Relaxed structures: Pd2In with Ag on 6 of 16 Pd sites and Zn on 4 of 8 In sites

The cell and atoms relaxed within their starting symmetry. The learned potential PET-MAD chose the sites of any additives.

The crystal (Ag6In4Pd10Zn4), relaxed in r2SCAN:
24
Lattice="7.0428 0.2082 0.0942 -1.8321 6.7261 -0.0803 -2.4987 -3.53 8.0916" pbc="T T T"
Pd 5.172 5.536 0.587
Pd 2.78 2.097 0.654
In 0.513 3.663 0.767
Zn 4.93 0.415 0.86
Pd 2.732 -0.572 1.933
Pd 5.261 2.803 1.886
Ag 0.475 1.025 2.066
Ag 3.08 4.467 2.204
Zn 2.93 1.843 3.232
In -1.452 5.134 3.17
Pd 5.001 0.315 3.474
Pd 0.759 3.595 3.489
Pd -2.398 3.017 4.573
Pd 2.211 -0.233 4.748
In -0.164 1.445 4.775
Zn 4.331 -1.776 4.898
Ag 2.243 2.413 5.883
Ag -0.379 -1.094 5.991
Ag -2.633 0.505 6.126
Ag 0.054 4.08 6.208
Zn 2.136 -0.2 7.439
In -2.328 3.062 7.351
Pd 4.294 -1.878 7.532
Pd 0.041 1.398 7.514
